Relaxed point defects in Mg2P2O7 (C2/m)

Each is one defect in a periodic cell, named by the atoms that it adds and removes. Nearby atoms may have rearranged, and its site needn't be the most stable one. Unless it was free, the lattice is the bulk crystal's, which may come from another functional.

P in place of one O atom (Mg16O55P17, charge -3), loosely relaxed in r2SCAN:
88
Lattice="4.3239 0 8.7635 6.4623 8.2882 0.0064 -6.4623 8.2882 -0.0064" pbc="T T T"
Mg -0.021 5.658 0.015
Mg -0.027 10.919 0.016
Mg -0.222 2.368 0.201
Mg -0.23 14.208 0.204
O -4.978 6.992 0.818
O -4.976 9.578 0.816
O 4.295 5.375 0.93
O 4.286 11.203 0.925
O -1.944 5.407 0.964
O 1.143 6.961 0.97
O 1.132 9.614 0.973
O -1.947 11.169 0.962
O 0.433 4.035 1.244
O -2.668 8.286 1.188
O 3.072 8.292 1.189
O 0.435 12.536 1.249
P 5.481 8.292 1.504
P -5.395 8.286 1.603
P 1.556 8.288 1.655
P -2.289 4.168 1.763
P -2.288 12.408 1.764
O 2.671 3.997 2.188
O 2.672 12.588 2.197
O -0.482 8.274 2.36
P -1.944 8.284 2.548
P 1.156 4.088 2.578
P 1.156 12.487 2.583
O -4.78 8.286 3.016
O -1.555 4.102 3.092
O -1.557 12.468 3.095
O 1.714 8.29 3.182
O -2.368 9.551 3.349
O 0.914 2.841 3.413
O 0.929 5.356 3.369
O -2.374 7.02 3.352
O 0.935 11.22 3.379
O 0.909 13.735 3.416
P 4.944 8.279 3.537
O 4.054 6.945 3.698
O 4.065 9.618 3.704
Mg 2.232 1.517 4.263
Mg -1.086 5.74 4.302
Mg -1.094 10.835 4.308
Mg 2.232 15.056 4.265
Mg 5.496 5.712 4.357
Mg 2.144 6.736 4.382
Mg 2.157 9.838 4.38
Mg 5.493 10.865 4.356
O 3.512 2.817 5.281
O 0.12 7.021 5.31
O 0.084 9.541 5.32
O 3.517 13.758 5.283
O 6.745 6.971 5.409
O 6.74 9.602 5.394
O 3.066 5.279 5.499
O 9.142 8.286 5.515
O 3.091 11.292 5.495
O 5.878 4.16 5.604
O 5.887 12.416 5.602
O 2.587 8.29 5.676
P -0.104 8.275 6.135
P 6.408 8.29 6.084
P 3.092 3.954 6.204
P 3.099 12.617 6.202
O 4.873 8.29 6.48
O 1.609 13.036 6.544
O 1.609 3.518 6.56
O -1.602 8.227 6.633
P 6.62 4.248 6.934
P 9.764 8.276 6.89
P 6.621 12.324 6.935
P 3.377 8.289 6.965
O 0.665 8.284 7.438
O 7.068 8.3 7.449
O 3.821 3.98 7.541
O 3.821 12.599 7.543
O 3.03 1.277 7.628
O 2.982 15.29 7.638
O 0.254 5.334 7.658
O 0.246 11.237 7.658
O 6.143 5.41 7.795
O 3.164 7.026 7.779
O 3.16 9.551 7.78
O 6.13 11.166 7.794
Mg 7.428 6.745 8.712
Mg 1.192 6.755 8.717
Mg 1.191 9.817 8.715
Mg 7.411 9.84 8.72

P in place of one O atom (Mg16O55P17, charge +2, atomic moments summing to 0.6 μB), loosely relaxed in r2SCAN:
88
Lattice="4.3239 0 8.7635 6.4623 8.2882 0.0064 -6.4623 8.2882 -0.0064" pbc="T T T"
Mg 3.306 6.732 0.007
Mg 3.157 9.802 0.03
Mg 0.096 10.881 0.026
Mg -3.336 6.727 0.068
O -2.184 5.39 1.021
O 4.649 5.449 0.984
O 1.184 7.054 1.032
O 1.393 9.582 0.975
O -1.9 11.192 0.992
O 4.252 11.189 1.009
O 1.188 15.291 1.026
O 0.378 4.255 1.164
O -2.855 8.346 1.283
O 3.789 8.257 1.279
O 0.557 12.423 1.279
P 1.258 1.653 1.38
P -2.164 12.477 1.736
O 2.705 4.379 1.815
P 0.965 8.362 1.772
O -0.57 8.685 1.925
P 4.114 12.441 1.883
P 0.942 16.259 2.149
P 1.285 4.207 2.359
O 2.689 12.446 2.546
O 5.914 7.971 2.562
P -1.977 8.341 2.557
P 4.325 8.201 2.69
P 1.12 12.417 2.686
O 1.279 2.596 2.79
O -1.453 4.043 3.11
O 4.783 4.141 3.17
O 1.552 8.292 3.17
O -1.896 7.038 3.271
O 1.796 16.225 3.376
O 1.034 5.109 3.514
O 3.938 6.958 3.458
O -2.337 9.522 3.461
O 4.134 9.492 3.455
O 0.799 11.147 3.454
O 0.778 13.67 3.477
Mg -1.008 5.649 4.369
Mg 5.264 5.693 4.411
Mg 2.093 6.75 4.429
Mg 1.999 9.846 4.424
Mg -1.108 10.876 4.412
Mg 2.313 1.381 4.491
Mg 5.14 10.802 4.57
Mg 1.953 14.772 4.758
O 6.801 9.583 5.241
O 3.319 5.423 5.338
O 3.233 11.226 5.349
O 3.632 13.736 5.298
O 3.304 2.895 5.361
O 0.177 6.979 5.414
O 6.496 7.048 5.379
O 0.091 9.506 5.379
O 5.876 12.354 5.637
O 5.832 4.16 5.666
O 9.121 8.165 5.734
O 2.58 8.337 5.65
P 3.088 4.177 6.149
P 6.392 8.376 6.108
P 3.17 12.538 6.12
P -0.082 8.252 6.213
O 4.861 8.68 6.299
O 1.649 13.005 6.277
O 1.613 4.19 6.678
O -1.577 8.259 6.718
P 6.694 4.261 6.911
P 3.428 8.377 6.904
P 6.543 12.421 7.002
P 9.827 8.242 7.068
O 3.871 4.211 7.456
O 0.665 8.282 7.549
O 7.016 8.307 7.489
O 3.763 12.418 7.504
O 0.395 11.261 7.641
O 3.356 7.103 7.701
O 3.048 1.234 7.83
O -0.225 5.398 7.788
O 6.355 5.446 7.812
O 3.205 9.6 7.78
O 6.294 11.156 7.799
O 3.101 15.29 7.882
Mg 4.472 5.795 8.618
Mg 1.443 9.883 8.585
Mg 3.79 2.8 8.725
Mg 4.335 13.939 8.76

P in place of one O atom (Mg16O55P17, charge +4, atomic moments summing to 0.6 μB), loosely relaxed in r2SCAN:
88
Lattice="4.3239 0 8.7635 6.4623 8.2882 0.0064 -6.4623 8.2882 -0.0064" pbc="T T T"
Mg -0.026 5.769 0.023
Mg 3.161 9.826 0.04
O -1.968 11.253 0.888
O -1.672 13.788 0.9
O -1.918 5.517 1.016
O 1.138 7.003 1.023
O 1.231 9.547 0.988
O 4.266 11.299 0.952
O 1.298 15.162 0.97
O 3.697 8.236 1.248
O 0.571 12.384 1.155
O 0.49 4 1.256
P -4.446 9.677 1.484
O -3.098 8.707 1.584
P -2.097 12.554 1.665
P -2.254 4.255 1.806
O 2.798 4.604 1.768
P 0.876 8.293 1.758
O -0.736 8.392 1.913
O 5.889 7.843 2.309
O 2.709 12.835 2.315
P 0.795 15.45 2.346
P 1.476 4.102 2.382
P 1.211 12.523 2.49
P 4.32 8.144 2.617
O 1.85 2.53 2.801
P -2.025 8.373 2.775
O -1.517 4.099 3.126
O -1.589 12.468 3.094
O 0.705 13.99 3.109
O 1.452 8.285 3.161
O 1.652 16.255 3.283
O 3.911 6.933 3.422
O -2.239 7.04 3.428
O 4.212 9.439 3.382
O 0.984 11.451 3.504
O 1.107 4.948 3.553
O -2.185 9.554 3.674
Mg -1.08 5.641 4.392
Mg 2.044 6.716 4.385
Mg 2.057 9.817 4.357
Mg -1.048 10.99 4.448
Mg 5.109 5.753 4.51
Mg 5.143 10.805 4.492
Mg 2.248 1.605 4.641
Mg 2.11 15.038 4.776
O 6.594 7.031 5.339
O 6.679 9.579 5.272
O 3.316 11.062 5.333
O 3.506 2.949 5.416
O 3.269 5.461 5.386
O 0.083 7.06 5.368
O 0.207 9.615 5.372
O 3.103 13.549 5.376
O 5.909 4.29 5.607
O 2.56 8.28 5.612
O 5.778 12.385 5.613
O 9.136 8.348 5.735
P 6.378 8.329 6.125
P 3.083 4.192 6.18
P -0.072 8.349 6.178
P 3.04 12.282 6.192
O 4.834 8.352 6.383
O 1.569 3.927 6.452
O -1.559 8.467 6.661
O 1.566 12.002 6.784
P 3.355 8.303 6.9
P 6.539 12.351 6.931
P 6.482 4.154 6.998
P 9.863 8.344 7.068
O 3.741 4.308 7.538
O 7.046 8.302 7.485
O 0.673 8.363 7.526
O 3.852 12.358 7.46
O 6.024 2.902 7.742
O -0.074 5.354 7.72
O 3.176 9.581 7.714
O 6.41 5.417 7.816
O 3.128 7.087 7.781
O 6.266 11.109 7.754
O 3.18 15.319 7.768
O 3.061 1.266 7.913
Mg 1.368 10.259 8.122
Mg 4.085 2.744 8.64
Mg 1.176 6.687 8.591
Mg 4.404 13.933 8.563
Mg 7.664 6.724 8.726
Mg 4.408 10.831 8.711

P in place of one O atom (Mg16O55P17, charge +6, atomic moments summing to 0.7 μB), loosely relaxed in r2SCAN:
88
Lattice="4.3239 0 8.7635 6.4623 8.2882 0.0064 -6.4623 8.2882 -0.0064" pbc="T T T"
Mg -0.094 5.806 0.025
Mg 3.256 9.806 0.087
O -1.823 13.5 0.732
O 1.265 15.165 0.83
O 1.344 9.576 1.013
O 4.306 11.324 0.951
O -1.911 5.557 1.075
O 0.999 7.048 1.059
O 0.485 12.338 1.123
O 3.707 8.156 1.238
O -2.737 11.092 1.238
O 0.499 4.003 1.33
O -2.841 8.483 1.331
P -2.274 4.273 1.814
P 4.123 4.342 1.817
P 0.997 8.338 1.806
O 2.69 4.914 2.056
P -3.606 10.001 2.115
O 5.938 7.945 2.212
O -0.562 8.669 2.246
O 2.657 12.835 2.225
P 0.818 15.493 2.219
P 1.165 12.539 2.44
P 1.352 4.252 2.517
P -1.96 8.237 2.619
P 4.37 8.151 2.597
O 0.667 14.041 3.01
O 1.905 2.77 3.063
O -4.716 8.02 3.075
O -1.625 12.413 3.098
O -1.594 4.108 3.161
O 1.659 8.277 3.157
O 4.211 9.457 3.33
O -2.587 9.601 3.308
O 4.057 6.935 3.439
O -2.141 7.075 3.506
O 0.937 11.509 3.503
O 0.906 5.111 3.639
Mg 2.076 9.84 4.33
Mg -0.975 5.611 4.394
Mg 2.109 6.764 4.44
Mg 5.053 10.815 4.476
Mg -0.96 11.055 4.499
Mg 5.208 5.827 4.592
Mg 2.144 15.137 4.692
Mg 1.946 1.903 5.122
O 0.171 7.037 5.318
O 6.666 7.058 5.329
O 0.133 9.579 5.295
O 6.505 9.581 5.339
O 3.247 11.092 5.332
O 3.671 2.918 5.436
O 3.32 5.438 5.369
O 3.004 13.587 5.42
O 2.592 8.351 5.644
O 5.788 12.339 5.614
O 5.939 4.318 5.682
O 9.082 8.45 5.723
P -0.1 8.3 6.114
O 1.632 3.744 6.23
P 3.178 4.168 6.163
P 6.349 8.294 6.17
P 3.001 12.309 6.203
O 4.835 8.11 6.514
O -1.603 8.269 6.525
O 1.557 11.994 6.903
P 6.631 12.321 6.876
P 3.344 8.287 6.953
P 9.85 8.321 7.04
P 6.467 4.153 7.09
O 3.879 12.321 7.437
O 7.064 8.321 7.503
O 0.611 8.376 7.467
O 3.687 4.307 7.573
O 0.095 5.318 7.652
O 6.417 11.09 7.732
O 3.121 15.299 7.747
O 6.004 2.879 7.816
O 3.01 7.088 7.815
O 3.225 9.587 7.774
O 3.14 1.246 7.914
O 6.352 5.408 7.913
Mg 1.311 10.162 7.906
Mg 4.391 13.898 8.508
Mg 1.129 6.743 8.627
Mg 7.681 6.73 8.638
Mg 4.646 10.794 8.566
Mg 4.075 2.75 8.711

P in place of one O atom (Mg16O55P17, charge -2, atomic moments summing to 0.6 μB), loosely relaxed in r2SCAN:
88
Lattice="4.3239 0 8.7635 6.4623 8.2882 0.0064 -6.4623 8.2882 -0.0064" pbc="T T T"
Mg -0.021 5.665 0.014
Mg -0.026 10.911 0.016
Mg -0.184 2.427 0.15
Mg -0.193 14.149 0.155
O -4.987 6.994 0.819
O -4.985 9.576 0.818
O 4.311 5.383 0.944
O 4.307 11.193 0.939
O -1.941 5.405 0.963
O 1.155 6.957 0.969
O 1.148 9.616 0.972
O -1.944 11.17 0.963
O 0.444 4.049 1.244
O -2.66 8.286 1.19
O 3.062 8.29 1.218
O 0.444 12.523 1.248
P 5.515 8.29 1.442
P -5.35 8.286 1.616
P 1.522 8.287 1.669
P -2.281 4.167 1.764
P -2.281 12.407 1.766
O 2.679 4 2.195
O 2.68 12.577 2.198
O -0.463 8.278 2.334
P -1.927 8.285 2.543
P 1.163 4.092 2.581
P 1.164 12.482 2.584
O -4.769 8.285 3.034
O -1.552 4.105 3.098
O -1.553 12.467 3.1
O 1.728 8.288 3.195
O 0.915 2.844 3.415
O 0.934 5.36 3.374
O -2.346 7.024 3.353
P 4.813 8.285 3.377
O -2.343 9.547 3.351
O 0.938 11.215 3.382
O 0.914 13.73 3.417
O 4.088 6.972 3.76
O 4.087 9.597 3.758
Mg 2.252 1.527 4.257
Mg -1.081 5.742 4.309
Mg -1.088 10.832 4.313
Mg 2.254 15.045 4.258
Mg 5.496 5.661 4.372
Mg 2.094 6.731 4.422
Mg 2.098 9.843 4.422
Mg 5.49 10.914 4.373
O 3.519 2.811 5.283
O 0.121 7.02 5.321
O 6.657 7.015 5.336
O 0.094 9.543 5.328
O 6.656 9.561 5.328
O 3.523 13.763 5.285
O 3.094 5.282 5.475
O 9.109 8.286 5.529
O 3.115 11.288 5.473
O 5.882 4.141 5.613
O 5.889 12.434 5.611
O 2.566 8.289 5.685
P -0.107 8.277 6.143
P 6.382 8.29 6.107
P 3.098 3.959 6.191
P 3.103 12.612 6.189
O 1.612 3.536 6.547
O 4.847 8.291 6.456
O 1.612 13.02 6.532
O -1.614 8.24 6.61
P 6.621 4.248 6.942
P 9.759 8.278 6.893
P 6.622 12.323 6.944
P 3.36 8.289 6.972
O 7.064 8.296 7.449
O 3.823 3.994 7.53
O 0.651 8.285 7.451
O 3.821 12.583 7.533
O 3.032 1.272 7.65
O 0.238 5.327 7.685
O 0.232 11.245 7.684
O 2.993 15.295 7.657
O 6.148 5.426 7.782
O 3.155 7.024 7.782
O 3.151 9.553 7.783
O 6.138 11.149 7.783
Mg 7.424 6.738 8.735
Mg 1.197 6.75 8.721
Mg 1.196 9.822 8.721
Mg 7.412 9.844 8.741

P in place of one Mg atom (Mg15O56P17, charge +3), loosely relaxed in r2SCAN:
88
Lattice="4.3239 0 8.7635 6.4623 8.2882 0.0064 -6.4623 8.2882 -0.0064" pbc="T T T"
Mg -3.266 6.804 0
Mg 2.877 9.868 0.14
O -1.557 2.773 0.774
O -5.287 7.315 0.8
O -2.022 5.304 0.886
O 1.28 7.036 0.933
O 0.672 1.523 1.042
O 4.478 5.459 0.955
O 1.055 9.538 0.999
O -1.876 11.207 0.994
O 0.468 3.999 1.106
O 0.544 12.484 1.208
O -2.764 8.347 1.263
O 3.668 8.381 1.281
P -2.142 4.019 1.659
O 2.843 11.767 1.746
P 0.93 8.248 1.795
P 7.25 8.394 1.784
P -2.174 12.485 1.766
O 2.717 4.062 2.054
O -0.56 7.994 2.224
O 5.848 8.028 2.335
P 1.423 12.363 2.434
P 1.246 4.082 2.521
P -2.068 8.276 2.622
P 4.317 8.28 2.655
O 1.651 0.213 3.009
O -1.567 4.1 3.052
O 1.668 8.32 3.116
O -1.528 12.55 3.147
O 1.695 13.681 3.059
O 0.946 5.405 3.193
O 0.953 2.904 3.396
O -2.205 9.566 3.406
O 4.164 9.564 3.446
O 1.01 11.244 3.378
O -2.381 7.043 3.485
O 3.991 7.022 3.461
Mg -0.879 5.765 4.197
Mg -0.955 10.912 4.27
Mg 2.162 1.61 4.379
Mg 2.161 6.77 4.38
Mg 2.16 9.871 4.378
Mg 2.16 15.073 4.381
Mg 5.275 10.913 4.49
Mg 5.203 5.766 4.56
O 0.329 7.023 5.298
O 6.702 7.044 5.273
O 0.159 9.564 5.312
O 3.371 2.903 5.363
O 6.524 9.567 5.355
O 3.307 11.244 5.38
O 3.379 5.405 5.567
O 2.655 8.32 5.642
O 5.848 12.551 5.613
O 5.889 4.1 5.707
O 2.615 13.679 5.704
O 9.132 8.501 5.756
P 0.005 8.28 6.104
P 6.389 8.276 6.138
P 3.076 4.082 6.237
P 2.895 12.362 6.326
O -1.526 8.033 6.425
O 4.881 7.992 6.538
O 1.604 4.063 6.699
P 3.391 8.247 6.964
P -2.929 8.395 6.976
O 1.476 11.761 7.017
P 6.496 12.486 6.992
P 6.463 4.02 7.1
O 7.085 8.348 7.497
O 0.654 8.382 7.478
O 3.776 12.482 7.551
O 3.647 1.524 7.717
O 3.851 3.999 7.653
O -0.156 5.459 7.803
O 3.039 7.036 7.826
O 3.268 9.538 7.76
O 6.199 11.208 7.766
O 6.345 5.304 7.875
O 5.877 2.773 7.983
O 9.609 7.315 7.958
Mg 1.447 9.867 8.62
P 4.323 2.642 8.761
Mg 4.321 5.811 8.762
Mg 7.587 6.804 8.758
Mg 4.323 10.947 8.761
Mg 4.322 14.074 8.761

P in place of one Mg atom (Mg15O56P17, charge +2, atomic moments summing to 0.9 μB), loosely relaxed in r2SCAN:
88
Lattice="4.3239 0 8.7635 6.4623 8.2882 0.0064 -6.4623 8.2882 -0.0064" pbc="T T T"
Mg -0.005 5.732 0
Mg 2.944 9.884 0.132
O -2.072 5.305 0.906
O 1.266 7.036 0.937
O 4.725 11.035 0.872
O 1.192 15.49 0.859
O 0.773 1.406 1.012
O 4.472 5.458 0.969
O 1.105 9.543 0.975
O -1.932 11.218 0.98
O 0.51 12.457 1.222
O 0.478 4.17 1.253
O -2.794 8.344 1.257
O 3.685 8.356 1.261
P -2.187 4.03 1.704
P 0.94 8.261 1.782
P 7.289 8.301 1.817
P -2.199 12.487 1.784
O 2.771 11.893 1.901
O 2.731 4.111 2.17
O -0.567 8.078 2.181
O 5.858 8.032 2.322
P 1.325 12.375 2.499
P 1.23 4.159 2.594
P -2.074 8.286 2.603
P 4.324 8.279 2.638
O -4.8 8.442 3.047
O -1.576 4.13 3.085
O 1.664 8.335 3.111
O -1.493 12.533 3.133
O 1.413 13.697 3.185
O 0.943 2.927 3.424
O 0.975 5.442 3.365
O 4.004 7.034 3.448
O -2.228 9.564 3.404
O 4.178 9.564 3.424
O 0.945 11.21 3.403
O -2.364 7.042 3.453
Mg -0.907 5.753 4.243
Mg -1.003 10.916 4.309
Mg 2.161 1.633 4.379
Mg 2.163 6.785 4.379
Mg 2.159 9.881 4.379
Mg 5.322 10.916 4.449
Mg 2.159 15.067 4.381
Mg 5.233 5.754 4.513
O 3.378 2.926 5.335
O 0.322 7.032 5.31
O 6.686 7.044 5.308
O 0.142 9.563 5.334
O 3.349 5.442 5.392
O 6.547 9.565 5.355
O 3.371 11.208 5.359
O 2.659 8.336 5.648
O 5.812 12.533 5.626
O 2.89 13.692 5.579
O 5.897 4.129 5.675
O 9.122 8.443 5.713
P -0.001 8.277 6.118
P 3.092 4.159 6.164
P 6.395 8.288 6.157
P 2.989 12.37 6.264
O -1.535 8.023 6.432
O 1.59 4.113 6.587
O 4.889 8.076 6.581
P -2.964 8.301 6.94
O 1.543 11.881 6.866
P 3.382 8.261 6.977
P 6.52 12.487 6.974
P 6.504 4.03 7.056
O 3.845 4.171 7.505
O 7.117 8.347 7.503
O 0.636 8.357 7.497
O 3.807 12.456 7.538
O 3.565 1.407 7.741
O -0.152 5.459 7.789
O 3.053 7.035 7.822
O 3.218 9.542 7.786
O 6.252 11.219 7.779
O 6.393 5.304 7.855
O -0.417 11.034 7.89
O 3.131 15.492 7.9
Mg 1.381 9.88 8.629
P 4.332 2.46 8.757
Mg 1.081 6.769 8.757
Mg 7.564 6.771 8.765
Mg 4.323 10.933 8.762
Mg 4.322 14.016 8.761
